Relaxed surfaces of Sr6Zn3Sn2In2Se16 (I213)

Miller indices refer to the conventional cell with roughly a = 14.8 Å. A slab's termination, or an adsorbate's site, needn't be the most stable one. Unless it was free, the lattice is the bulk crystal's, which may come from another functional.

A (312) slab (12 In, 96 Se, 12 Sn, 36 Sr and 18 Zn atoms), relaxed in r2SCAN+rVV10 with the first 64 atoms held:
174
Lattice="12.7956 0 0 4.2652 31.9178 0 0 0 27.2978" pbc="T T F"
Se 11.668 15.463 11.649
Se 7.495 2.834 11.7
Sr 4.373 2.965 11.685
Sr 2.27 10.976 11.657
Se 5.346 10.869 11.798
Se 8.184 27.46 11.849
Se 14.562 27.339 12.124
Zn 5.295 20.282 12.295
Se 11.929 11.466 12.512
Se 8.768 13.3 12.493
In 6.18 13.098 12.571
Sr 8.638 5.555 12.722
Zn 11.766 17.708 12.738
Se 11.76 5.634 12.829
Se 9.547 8.694 12.819
Se 13.877 21.627 12.799
Se 11.929 24.819 12.844
Zn 9.56 25.609 12.806
Se 5.287 29.638 12.772
Sn 9.152 29.638 12.772
Se 11.638 29.638 12.772
In 15.58 29.638 12.772
Se 3.138 8.06 12.904
Se 7.664 20.71 12.96
Sr 10.801 21.695 12.963
Zn 9.56 11.105 13.215
Se 2.34 13.923 13.194
Sn 12.588 13.79 13.348
Sr 8.423 0.541 13.61
Se 14.04 17.45 13.592
Se 5.51 5.384 13.653
Sr 15.066 24.324 13.696
Se 5.346 24.5 13.718
Se 11.668 1.555 13.763
Sr 6.26 8.733 13.823
Se 7.495 16.61 13.788
Sr 1.995 0.423 13.887
Sr 12.688 8.434 13.859
Sr 4.373 16.558 13.909
Se 2.34 3.663 14.324
Zn 3.235 5.994 14.303
In 14.711 19.843 14.344
Se 5.281 1.312 14.354
Sn 12.588 3.863 14.363
Sn 8.323 18.825 14.555
Se 4.503 19.81 14.558
Sr 6.26 27.321 14.555
Se 10.871 18.892 14.747
Sr 12.688 27.502 14.796
Se 5.51 13.644 15.02
Se 1.766 10.831 15.054
Se 9.547 26.472 15.092
Se 8.184 29.927 15.12
Se 14.562 30.226 15.088
Se 8.768 3.367 15.214
Zn 3.235 12.775 15.223
Se 8.184 11.008 15.297
In 6.18 3.536 15.35
Se 11.76 14.233 15.649
Sr 8.638 14.364 15.634
Sr 6.535 22.376 15.606
Se 15.933 26.862 15.598
Se 9.611 22.268 15.747
Se 8.184 6.942 15.797
Se 7.101 3.995 7.77
Se 3.932 15.914 7.843
Se 5.269 31.141 7.779
Se 10.256 15.6 8.207
Sr 15.127 31.304 8.271
Se 15.173 28.397 8.488
Se 12.024 31.874 8.492
Se 4.476 1.824 8.614
Se 9.579 10.245 8.637
Se 9.247 29.162 8.605
Se 7.472 13.237 8.691
Zn 5.58 14.441 8.686
Se 11.596 26.015 8.72
Se 7.322 18.201 8.809
Se 3.436 9.389 8.927
Se 13.938 18.168 8.944
Zn 9.567 31.485 8.909
Zn 13.862 10.104 9.028
In 2.185 0.958 9.053
Sr 6.605 10.383 9.098
In 11.577 17.481 9.119
Sr 8.666 26.277 9.104
Se 10.824 2.51 9.177
Zn 7.544 5.759 9.212
Se 13.803 12.465 9.231
Sn 8.229 2.342 9.304
Sn 5.098 17.47 9.472
Se 5.428 26.077 9.58
Sr 10.721 12.858 9.673
Se 3.035 5.141 9.816
Se 9.835 6.065 9.806
Se 11.585 21.942 9.853
Zn 15.731 26.616 9.944
Sr 12.433 28.743 9.864
Sr 6.194 29.148 9.87
Sr 12.743 5.015 10.014
Sr 8.345 20.988 9.981
Sr 14.699 21.036 10.005
In 10.321 8.558 10.316
Sr 14.695 15.456 10.29
Se 14.966 24.204 10.254
Sn 12.412 24.313 10.328
Se 12.954 8.392 10.431
Se 5.225 21.789 10.377
Sn 3.833 7.373 10.487
Se 6.444 7.467 10.531
Sr 8.452 15.952 10.688
Se 1.157 2.202 11.07
Se 10.277 18.698 11.052
Zn 11.647 1.415 11.215
Se 5.151 15.138 11.195
Se 8.602 23.896 11.22
Se 3.784 18.532 11.299
In 5.951 24.174 11.27
Se 14.472 31.39 11.272
Se 8.192 31.539 11.387
Se 1.771 6.807 16.125
Se 13.006 24.579 16.277
Zn 9.631 31.746 16.305
Se 11.52 9.404 16.473
Se 3.334 22.913 16.502
In 10.434 24.518 16.536
Sr 13.048 16.889 16.577
Sr 10.865 1.207 16.769
Se 11.988 4.228 16.838
Se 5.197 9.001 16.772
Sn 9.073 9.117 16.792
Se 7.779 0.374 16.934
Se 1.149 1.126 16.902
Zn 9.489 4.964 16.925
In 2.672 9.161 16.935
Se 3.421 17.135 16.876
Se 7.469 19.42 16.918
Se 13.931 19.93 16.853
Zn 16.16 28.909 16.938
Se 6.472 25.335 17.074
Sr 2.429 3.897 17.289
Sn 4.606 15.052 17.394
Zn 13.842 22.441 17.415
Sn 3.926 25.237 17.49
Sn 13.11 30.119 17.472
Se 5.351 4.121 17.714
Sr 12.852 11.981 17.704
Sr 4.238 20.221 17.7
Sr 8.727 27.939 17.694
Se 5.681 28.698 17.664
In 6.585 31.023 17.731
Sr 6.468 11.561 17.796
Se 3.476 12.873 17.821
Zn 7.958 17.267 17.762
Sr 10.813 20.426 17.768
Se 11.875 28.004 17.798
Sr 12.257 7.202 18.318
Se 6.934 15.179 18.339
Se 10.248 17.28 18.343
Se 9.663 12.848 18.373
Sr 6.796 6.747 18.459
Se 8.954 31.109 18.546
Zn 7.632 23.873 18.659
Se 15.262 30.385 18.69
Se 6.535 21.86 18.859
In 10.957 14.877 18.957
Se 13.415 14.851 19.04
Se 9.661 25.167 18.98
Se 9.641 5.717 19.128
Se 1.437 9.544 19.12
Se 8.249 9.468 19.123
Sr 12.876 25.193 19.255
Se 12.612 22.227 19.41
Se 15.824 25.832 19.678

A (100) slab (8 In, 64 Se, 8 Sn, 24 Sr and 12 Zn atoms), relaxed in r2SCAN+rVV10 with the first 49 atoms held:
116
Lattice="14.7751 0 0 0 14.7751 0 0 0 30.0968" pbc="T T F"
Se 13.048 8.438 11.939
Se 1.727 13.725 11.939
Se 13.499 1.727 12.165
Se 1.276 5.661 12.165
Sn 7.028 0.359 12.856
Sn 7.747 7.028 12.856
Sr 0 11.081 12.977
Sr 3.694 3.507 13.215
Sr 11.081 3.881 13.215
Sr 3.694 7.626 13.215
Zn 11.081 9.297 13.215
Zn 3.694 12.865 13.215
Sr 11.081 14.537 13.215
Sr 7.388 11.081 13.454
Sn 0.359 0.359 13.574
Sn 14.416 7.028 13.574
Se 8.664 1.727 14.266
Se 6.111 5.661 14.266
Se 9.114 8.438 14.492
Se 5.661 13.725 14.492
Se 1.05 8.664 14.942
Se 13.725 13.499 14.942
Se 1.794 1.794 15.009
Se 12.981 5.593 15.009
Zn 7.388 3.694 15.125
Se 5.515 9.26 15.088
Se 9.26 12.903 15.088
Se 12.365 9.995 15.173
Se 2.41 12.168 15.173
Se 12.168 1.958 15.625
Se 2.607 5.429 15.625
Se 5.429 2.41 15.823
Se 9.346 4.978 15.823
In 4.07 10.705 16.532
In 10.705 11.458 16.532
Sr 0 3.694 16.722
Sr 3.507 0 16.909
Sr 7.626 0 16.909
Zn 12.865 0 16.909
Zn 1.91 7.388 16.909
Sr 7.149 7.388 16.909
Sr 11.268 7.388 16.909
Sr 0 11.081 17.096
In 10.705 3.317 17.286
In 4.07 4.07 17.286
Se 9.346 9.797 17.995
Se 5.429 12.365 17.995
Se 2.607 9.346 18.193
Se 12.168 12.817 18.193
Se 12.362 1.183 7.771
Se 5.033 2.424 7.837
Se 9.742 4.963 7.837
Se 2.413 6.205 7.771
Se 4.965 9.485 8.172
Se 9.81 12.678 8.172
Se 13.135 9.587 8.348
Se 1.64 12.576 8.348
In 11.286 3.255 8.897
In 3.489 4.133 8.897
Zn 10.601 0.035 8.97
Zn 4.174 7.353 8.97
Zn 0 11.081 9.424
Sr 7.388 3.694 9.513
In 3.349 10.945 9.511
In 11.427 11.217 9.511
Sr 14.575 0.145 9.577
Sr 0.2 7.243 9.577
Sr 7.388 11.081 9.645
Sr 3.891 0.228 9.675
Sr 10.884 7.159 9.675
Se 1.889 2.513 10.315
Se 12.886 4.874 10.315
Se 9.892 1.751 10.594
Se 4.883 5.637 10.594
Se 1.665 9.572 10.925
Se 13.111 12.591 10.925
Se 9.867 9.844 11.101
Se 4.908 12.318 11.101
Zn 0 3.694 11.223
Se 5.641 1.914 11.503
Se 9.134 5.473 11.503
Se 6.355 8.721 11.588
Se 8.42 13.442 11.588
Se 2.282 2.602 18.528
Se 12.493 4.785 18.528
Se 9.109 1.985 18.673
Se 5.666 5.402 18.673
Zn 7.388 11.081 18.837
Se 13.487 1.317 19.033
Se 1.288 6.07 19.033
Se 13.18 9.026 18.977
Se 1.595 13.136 18.977
Se 5.441 1.117 19.635
Se 9.334 6.27 19.635
Se 6.245 9.127 19.754
Se 8.53 13.036 19.754
Zn 3.178 1.232 20.358
Zn 11.598 6.156 20.358
Sr 10.759 0.234 20.5
Sr 4.016 7.153 20.5
Sn 0.048 7.806 20.499
Sr 11.087 10.866 20.463
Sr 3.688 11.297 20.463
Sn 14.728 14.357 20.499
Sr 0 3.694 20.577
Sr 7.388 3.694 20.607
Sn 7.963 7.821 21.286
Sn 6.812 14.342 21.286
Se 1.801 8.935 21.88
Se 12.974 13.227 21.88
Se 1.442 1.096 21.977
Se 13.333 6.292 21.977
Se 8.378 1.208 22.367
Se 6.397 6.179 22.367
Se 9.55 9.238 22.488
Se 5.225 12.925 22.488

A (100) slab (12 In, 96 Se, 12 Sn, 36 Sr and 18 Zn atoms), relaxed in r2SCAN+rVV10 with the first 49 atoms held:
174
Lattice="14.7751 0 0 0 14.7751 0 0 0 37.4843" pbc="T T F"
Se 12.168 1.958 15.625
Se 2.607 5.429 15.625
Se 5.429 2.41 15.823
Se 9.346 4.978 15.823
In 4.07 10.705 16.532
In 10.705 11.458 16.532
Sr 0 3.694 16.722
Sr 3.507 0 16.909
Sr 7.626 0 16.909
Zn 12.865 0 16.909
Zn 1.91 7.388 16.909
Sr 7.149 7.388 16.909
Sr 11.268 7.388 16.909
Sr 0 11.081 17.096
In 10.705 3.317 17.286
In 4.07 4.07 17.286
Se 9.346 9.797 17.995
Se 5.429 12.365 17.995
Se 2.607 9.346 18.193
Se 12.168 12.817 18.193
Se 2.41 2.607 18.645
Se 12.365 4.78 18.645
Se 9.26 1.872 18.73
Se 5.515 5.515 18.73
Zn 7.388 11.081 18.693
Se 12.981 9.182 18.809
Se 1.794 12.981 18.809
Se 13.725 1.276 18.876
Se 1.05 6.111 18.876
Se 5.661 1.05 19.326
Se 9.114 6.337 19.326
Se 6.111 9.114 19.552
Se 8.664 13.048 19.552
Sn 14.416 7.747 20.244
Sn 0.359 14.416 20.244
Sr 7.388 3.694 20.364
Sr 11.081 0.238 20.603
Zn 3.694 1.91 20.603
Zn 11.081 5.478 20.603
Sr 3.694 7.149 20.603
Sr 11.081 10.895 20.603
Sr 3.694 11.268 20.603
Sr 0 3.694 20.841
Sn 7.747 7.747 20.962
Sn 7.028 14.416 20.962
Se 1.276 9.114 21.653
Se 13.499 13.048 21.653
Se 1.727 1.05 21.879
Se 13.048 6.337 21.879
Se 12.368 1.163 7.747
Se 2.407 6.224 7.747
Se 5.044 2.461 7.841
Se 9.731 4.927 7.841
Se 4.953 9.519 8.174
Se 9.822 12.644 8.174
Se 13.168 9.573 8.357
Se 1.607 12.59 8.357
Zn 10.613 0.006 8.927
In 11.294 3.229 8.881
In 3.481 4.159 8.881
Zn 4.162 7.382 8.927
Sr 7.388 3.694 9.538
In 3.328 10.979 9.514
Zn 0 11.081 9.469
In 11.447 11.184 9.514
Sr 14.563 0.14 9.592
Sr 0.212 7.248 9.592
Sr 3.878 0.261 9.665
Sr 10.897 7.126 9.665
Sr 7.388 11.081 9.667
Se 1.885 2.534 10.283
Se 12.89 4.854 10.283
Se 9.88 1.707 10.57
Se 4.895 5.681 10.57
Se 1.669 9.6 10.957
Se 13.106 12.563 10.957
Se 9.882 9.789 11.066
Se 4.893 12.373 11.066
Zn 0 3.694 11.222
Se 5.677 1.866 11.52
Se 9.098 5.521 11.52
Se 6.35 8.832 11.61
Se 8.425 13.331 11.61
Se 13.086 8.351 11.954
Se 1.689 13.812 11.954
Se 13.46 1.732 12.148
Se 1.315 5.655 12.148
Sn 7.075 0.284 12.851
Sn 7.7 7.104 12.851
Sr 3.742 7.731 13.033
Sr 11.033 14.432 13.033
Sr 0 11.081 13.11
Sr 3.746 3.604 13.163
Sr 11.029 3.783 13.163
Zn 11.092 9.198 13.168
Zn 3.683 12.965 13.168
Sn 0.328 0.41 13.607
Sn 14.447 6.978 13.607
Sr 7.388 11.081 13.649
Se 8.693 1.696 14.26
Se 6.082 5.691 14.26
Se 9.163 8.444 14.503
Se 5.612 13.718 14.503
Se 1.119 8.658 14.867
Se 13.656 13.504 14.867
Se 1.813 1.845 14.978
Se 12.962 5.542 14.978
Zn 7.388 3.694 15.072
Se 5.461 9.2 15.126
Se 12.37 10.014 15.132
Se 2.405 12.149 15.132
Se 9.314 12.962 15.126
Se 9.226 9.16 22.35
Se 5.549 13.003 22.35
Se 8.431 1.24 22.376
Se 6.344 6.148 22.376
Se 12.936 1.842 22.494
Se 1.839 5.545 22.494
Zn 0 11.081 22.547
Se 5 2.604 22.574
Se 9.775 4.784 22.574
Se 4.745 9.367 23.03
Se 10.03 12.796 23.03
Se 12.821 9.734 23.21
Se 1.954 12.428 23.21
In 11.483 3.333 23.878
In 3.292 4.055 23.878
Sr 7.388 11.081 23.911
Sr 3.954 0.047 24.309
Sr 10.821 7.341 24.309
Zn 5.389 7.426 24.336
Zn 9.386 14.736 24.336
Sr 14.613 0.028 24.376
Sr 0.162 7.359 24.376
Sr 7.388 3.694 24.57
In 3.297 10.782 24.687
In 11.478 11.38 24.687
Se 1.966 2.387 25.366
Se 12.809 5.001 25.366
Se 10.049 1.96 25.55
Se 4.726 5.428 25.55
Se 9.621 9.957 25.873
Se 5.154 12.205 25.873
Se 1.717 9.396 26.05
Se 13.058 12.767 26.05
Zn 0 3.694 26.219
Se 5.811 1.642 26.418
Se 8.964 5.745 26.418
Se 6.055 8.702 26.449
Se 8.72 13.46 26.449
Se 12.793 8.501 27.036
Se 1.982 13.661 27.036
Se 13.653 1.738 27.147
Se 1.122 5.65 27.147
Zn 10.513 8.616 27.726
Zn 4.262 13.547 27.726
Sr 3.699 3.492 27.848
Sr 11.077 3.896 27.848
Sn 7.475 0.413 27.913
Sn 7.3 6.975 27.913
Sr 3.347 7.627 27.889
Sr 7.388 11.081 27.911
Sr 11.428 14.535 27.889
Sr 0 11.081 27.998
Sn 0.605 0.436 28.686
Sn 14.17 6.951 28.686
Se 9.227 1.561 29.278
Se 5.548 5.826 29.278
Se 8.799 8.497 29.371
Se 5.976 13.666 29.371
Se 0.966 8.591 29.757
Se 13.809 13.572 29.757
Se 2.17 1.875 29.888
Se 12.605 5.513 29.888

A (332) slab (16 In, 128 Se, 16 Sn, 48 Sr and 24 Zn atoms), relaxed in r2SCAN+rVV10 with the first 93 atoms held:
232
Lattice="20.8951 0 0 0 24.5017 0 0 0 27.9076" pbc="T T F"
Se 20.417 20.364 11.622
Se 7.91 0.605 11.687
Se 20.735 4.491 11.7
Sr 18.283 6.851 11.744
Se 0.459 8.107 11.654
Se 13.023 12.831 11.675
Se 0.14 16.763 11.676
Se 8.771 12.849 11.838
Sr 2.612 19.149 11.766
Se 12.093 0.597 11.86
Se 18.931 0.869 12.34
Se 2.124 1.142 12.292
Sn 9.94 1.903 12.299
Se 1.995 13.121 12.32
Se 18.76 13.36 12.278
In 10.98 14.138 12.291
Se 10.448 8.345 12.409
Se 10.448 20.588 12.362
Se 5.224 8.314 12.474
Se 15.671 20.524 12.497
Sr 5.356 2.171 12.571
Sr 15.503 14.406 12.604
Zn 1.351 6.144 12.805
Se 15.212 7.581 12.77
Se 5.702 19.811 12.795
Zn 19.634 18.357 12.886
Sn 0 2.336 13.064
Se 3.228 4.603 13.064
Sr 7.836 9.808 13.138
Sr 12.891 10.095 13.087
Se 5.384 11.998 13.101
In 0 14.592 13.094
Se 3.579 16.326 13.146
Se 17.635 16.869 13.05
Sr 7.968 22.331 13.12
Se 15.531 24.243 13.133
Se 17.347 4.058 13.16
Se 15.99 11.182 13.246
Sr 13.059 22.105 13.16
Se 13.095 3.921 13.25
Se 7.359 4.722 13.275
Se 7.761 16.197 13.262
Se 13.548 17.005 13.291
Se 4.904 23.46 13.272
Sr 2.78 9.952 13.392
Sr 18.151 22.218 13.359
Zn 16.933 1.69 13.593
In 5.224 6.136 13.706
Zn 3.873 13.902 13.674
Sn 15.671 18.361 13.721
In 15.139 5.228 13.866
Sr 10.616 5.64 13.874
Sn 5.732 17.495 13.874
Sr 10.315 17.876 13.908
Zn 2.612 23.888 14
Se 20.577 10.765 14.129
Zn 18.283 11.751 14.054
Se 0.319 23.054 14.134
Se 9.969 2.545 14.772
Se 18.358 7.287 14.837
Se 10.907 14.789 14.804
Se 2.576 19.513 14.825
Se 10.587 23.445 14.826
Sr 13.059 1.329 14.916
Se 10.288 11.173 14.85
Sr 7.836 13.534 14.894
Se 1.645 7.28 15.01
Se 19.219 19.531 14.988
Se 12.571 7.824 15.442
Sn 20.387 8.585 15.449
Se 8.312 20.042 15.428
In 0.533 20.82 15.441
Se 0 2.768 15.512
Se 8.484 7.551 15.49
Se 12.443 19.803 15.47
Se 5.224 2.705 15.647
Se 0 15.027 15.559
Se 15.671 14.997 15.624
Sr 15.803 8.853 15.721
Sr 5.055 21.089 15.755
Se 16.15 1.992 15.945
Se 4.765 14.263 15.92
Zn 9.186 0.538 16.036
Zn 11.798 12.827 15.955
Sn 10.448 9.018 16.215
Se 13.676 11.285 16.214
Sr 2.443 16.778 16.237
In 10.448 21.274 16.244
Se 7.188 23.551 16.2
Sr 18.415 4.511 16.27
Se 5.084 6.424 16.283
Sr 18.283 16.49 16.288
Se 15.831 18.68 16.251
Se 20.729 21.919 7.842
Se 0.263 9.672 7.887
Se 20.383 5.515 8.29
Se 1.095 17.957 8.262
Se 10.258 21.979 8.308
Se 11.099 1.204 8.433
Se 10.11 13.696 8.362
Zn 1.579 11.534 8.493
Se 10.721 10.044 8.605
Zn 19.206 23.609 8.6
Se 18.225 18.373 8.667
Se 20.512 1.103 8.814
Sr 12.821 12.337 8.778
Se 0.26 13.461 8.847
Sr 8.395 24.397 8.765
Se 18.117 5.701 8.875
Se 3.08 6.07 8.9
Se 5.162 0.608 8.986
Se 3.315 17.996 9.014
In 1.027 7.566 9.107
Se 12.606 18.864 9.109
Sn 20.242 19.779 9.086
Zn 11.895 23.602 9.109
Se 8.078 6.733 9.268
Se 15.618 1.947 9.352
Se 12.487 6.204 9.42
Se 8.386 18.468 9.371
Sr 1.824 3.34 9.48
Sr 5.274 8.065 9.46
Zn 9.297 11.78 9.538
Se 5.286 14.357 9.535
Sr 15.588 19.778 9.525
Se 16.056 13.135 9.58
Se 4.888 2.872 9.673
Se 7.176 10.48 9.789
In 10.424 7.823 9.861
Se 3.314 10.585 9.915
Sr 18.384 15.523 9.926
Sn 10.471 19.989 9.852
Sr 18.366 2.889 9.967
Se 13.993 9.757 10.006
Sr 2.372 15.234 9.987
Sr 8.2 15.352 10.037
Se 15.381 16.565 10.038
Se 13.762 22.424 10.011
Sr 12.929 3.104 10.095
Se 18.074 9.383 10.052
Se 17.639 22.617 10.088
Se 2.776 21.675 10.156
Se 7.022 22.03 10.152
Sn 5.341 12.072 10.521
In 15.58 24.205 10.477
Sn 16.203 10.864 10.669
Zn 13.148 17.068 10.666
Zn 7.01 19.751 10.721
In 4.728 23.095 10.671
Zn 13.884 7.479 10.754
Sr 20.418 11.103 10.78
Sr 0.446 23.349 10.814
Se 10.174 4.088 11.081
Zn 8.098 5.319 11.087
Se 10.857 16.422 11.164
Sr 2.64 4.412 16.102
Se 6.696 10.655 16.145
Se 14.148 22.976 16.194
Se 15.448 5.659 16.431
Se 17.813 11.431 16.407
Se 3.079 23.733 16.444
Se 2.643 10.542 16.478
Sr 13.045 16.364 16.458
Se 5.515 17.892 16.499
Se 18.166 22.825 16.482
Sr 7.615 4.531 16.662
Sn 5.231 0.55 16.844
Zn 14.377 20.597 16.775
Sr 20.622 0.088 16.907
Zn 6.524 8.335 16.894
In 15.66 12.827 16.862
Se 10.903 5.229 17.017
Sr 0.368 12.511 17.006
Se 10.025 17.203 17.033
Zn 7.872 18.223 17.121
Sn 16.207 24.243 17.142
In 4.623 11.967 17.196
Zn 13.243 6.176 17.251
In 10.914 2.81 17.695
Sr 18.318 20.068 17.913
Sr 2.992 7.945 17.99
Se 8.015 13.926 17.974
Se 20.638 17.753 18.015
Se 0.376 5.604 18.122
Se 20.369 9.13 18.073
Se 0.483 21.543 18.131
Se 13.015 1.626 18.154
Se 8.718 1.678 18.174
Se 11.965 13.798 18.205
Se 18.63 2.15 18.549
Se 2.207 14.606 18.522
Zn 19.355 7.038 18.628
Zn 1.332 19.359 18.646
Sr 15.541 3.363 18.719
Se 10.471 9.507 18.772
Sr 5.308 15.16 18.803
Se 15.555 9.23 18.876
Se 5.411 21.673 18.907
Se 10.471 21.734 18.889
In 20.725 3.327 19.035
Sr 7.617 11.074 18.972
Sn 9.932 15.276 19.016
Sr 13.22 23.195 19.039
Sr 13.159 11.174 19.104
Se 15.288 20.791 19.124
Sr 7.93 23.387 19.092
Se 5.87 8.443 19.249
Se 19.421 13.859 19.193
In 15.065 18.242 19.249
In 5.297 19.198 19.228
Se 3.837 4.949 19.292
Sr 17.927 11.099 19.292
Se 5.282 0.775 19.44
Se 1.614 1.526 19.372
Zn 3.753 2.664 19.399
Zn 17.258 14.82 19.416
Se 17.376 17.198 19.45
Sr 2.861 23.177 19.351
Se 17.62 5.785 19.51
Se 15.608 13.121 19.528
Sr 10.466 18.734 19.505
Se 15.856 0.149 19.589
Sr 10.514 6.58 19.645
Se 12.948 17.065 19.609
Se 8.056 4.988 19.658
Se 13.519 5.807 19.673
Se 4.988 12.282 19.706
Se 7.399 17.886 19.657
Se 3.063 18.211 19.773
Sn 0.402 15.793 19.939
Sn 15.625 7.274 20.624
Sn 5.949 6.129 20.677

A (211) slab (8 In, 64 Se, 8 Sn, 24 Sr and 12 Zn atoms), relaxed in r2SCAN+rVV10 with the first 51 atoms held:
116
Lattice="12.7956 0 0 0 20.8951 0 0 0 26.1505" pbc="T T F"
Se 9.775 3.548 10.921
Se 3.399 6.869 10.916
Se 9.611 7.8 10.931
Se 3.229 2.687 10.954
Sr 0.108 2.612 11.063
Sr 6.535 7.836 11.105
Se 3.919 13.708 11.1
Se 10.297 17.667 11.105
Se 10.297 13.536 11.347
Se 3.919 17.795 11.377
Se 7.664 10.926 11.579
Zn 11.766 19.545 11.639
Se 1.245 20.436 11.603
Zn 5.295 11.709 11.69
Sn 4.058 4.716 12.125
In 10.446 5.756 12.111
Se 7.495 0 12.332
Sr 4.373 0.132 12.342
Se 6.606 4.745 12.327
Se 0.238 5.683 12.315
Sr 10.801 10.279 12.321
Se 1.081 10.448 12.377
Se 1.022 15.671 12.419
Sn 4.887 15.671 12.419
Se 7.373 15.671 12.419
In 11.315 15.671 12.419
Sr 1.995 13.059 13.732
Sr 2.27 8.004 13.829
Sr 8.423 18.283 13.774
Sr 8.638 2.48 13.85
Se 5.346 7.872 13.947
Se 11.76 2.537 13.97
Sr 8.423 13.192 14.003
Sr 1.995 18.115 14.024
Se 5.281 12.124 14.098
Se 11.668 19.25 14.117
Se 3.138 4.905 14.502
Se 9.547 5.543 14.538
Se 5.51 2.135 14.732
Se 11.668 12.411 14.669
Se 5.281 18.9 14.651
Se 11.929 8.324 14.761
Se 3.919 15.512 14.778
Se 10.297 15.811 14.804
Se 2.34 0.319 15.066
Sn 12.588 0.508 15.141
In 6.18 9.915 15.127
Se 8.768 10.128 15.089
Zn 9.56 7.836 15.383
Zn 3.235 2.612 15.486
Sr 12.688 5.092 15.511
Se 7.313 12.849 7.766
Se 1.005 18.272 7.823
Se 10.813 15.22 7.86
Se 1.033 1.808 8.108
Sr 10.766 2.717 8.112
Se 7.434 8.628 8.098
Se 4.976 15.994 8.149
Sr 4.324 2.485 8.213
Sr 4.31 7.741 8.162
Sr 10.814 7.905 8.238
Sr 4.37 13.086 8.187
Sr 10.878 18.11 8.166
Se 7.519 1.92 8.51
Se 5.926 5.17 8.481
Se 12.301 5.23 8.48
Se 1.134 8.501 8.53
Se 7.658 18.627 8.631
Se 1.185 12.884 8.682
Sn 8.18 10.889 9.013
Se 10.743 10.883 8.96
In 1.759 20.376 8.98
Zn 11.505 13.321 9.083
Zn 5.185 18.168 9.069
Se 4.393 20.482 9.108
Sr 8.151 15.329 9.383
Sr 2.029 15.975 9.484
Se 10.791 0.087 9.753
Se 4.382 10.359 9.818
In 1.724 10.649 9.919
Sn 8.211 20.762 9.905
Zn 7.393 3.961 10.002
Zn 0.874 6.517 10.021
Sr 6.25 5.356 15.541
Se 2.25 10.649 15.824
Se 8.671 20.726 15.765
In 6.036 0.022 16.227
Sn 12.48 10.428 16.175
Zn 11.89 14.211 16.338
Zn 5.331 17.17 16.341
Sr 4.447 13.108 16.914
Se 1.401 13.885 17.026
Sr 10.863 18.362 16.98
Zn 9.797 1.417 17.123
Se 7.594 13.175 17.057
Sn 8.834 15.317 17.144
Se 7.781 17.548 17.064
Se 1.878 7.293 17.245
Zn 3.464 9.012 17.197
Se 1.143 18.319 17.155
Se 8.21 3.148 17.339
Se 1.84 3.131 17.408
Se 8.238 7.318 17.42
Sn 9.592 5.216 17.627
In 2.304 16.161 17.558
Se 11.921 0.47 17.652
Se 5.508 10.126 17.696
In 3.231 5.231 17.892
Sr 2.443 0.127 18.123
Sr 8.722 10.374 18.063
Se 11.825 5.101 18.446
Se 10.995 15.294 18.366
Se 4.674 16.017 18.365
Se 5.555 5.357 18.491
Se 11.666 10.569 18.483
Se 5.292 20.65 18.571
